Relaxed surfaces of ThNAt (P4/nmm)

Miller indices refer to the conventional cell with roughly a = 4.1 Å, c = 9.8 Å. A slab's termination, or an adsorbate's site, needn't be the most stable one. Unless it was free, the lattice is the bulk crystal's, which may come from another functional.

A (001) slab (4 At, 4 N and 4 Th atoms), relaxed in r2SCAN+rVV10:
12
Lattice="4.1371 0 0 0 4.1371 0 0 0 31.8306" pbc="T T F"
At 3.103 3.103 7.886
Th 1.034 1.034 9.985
N 3.103 1.034 11.108
N 1.034 3.103 11.108
Th 3.103 3.103 12.232
At 1.034 1.034 14.321
At 3.103 3.103 17.51
Th 1.034 1.034 19.599
N 3.103 1.034 20.722
N 1.034 3.103 20.722
Th 3.103 3.103 21.845
At 1.034 1.034 23.944

A (001) slab (6 At, 6 N and 6 Th atoms), relaxed in r2SCAN+rVV10 with the first 6 atoms held:
18
Lattice="4.1371 0 0 0 4.1371 0 0 0 41.5841" pbc="T T F"
At 3.103 3.103 17.564
Th 1.034 1.034 19.669
N 3.103 1.034 20.792
N 1.034 3.103 20.792
Th 3.103 3.103 21.915
At 1.034 1.034 24.021
At 3.103 3.103 7.944
Th 1.034 1.034 10.043
N 3.103 1.034 11.166
N 1.034 3.103 11.166
Th 3.103 3.103 12.289
At 1.034 1.034 14.379
At 3.103 3.103 27.205
Th 1.034 1.034 29.295
N 3.103 1.034 30.418
N 1.034 3.103 30.418
Th 3.103 3.103 31.541
At 1.034 1.034 33.64
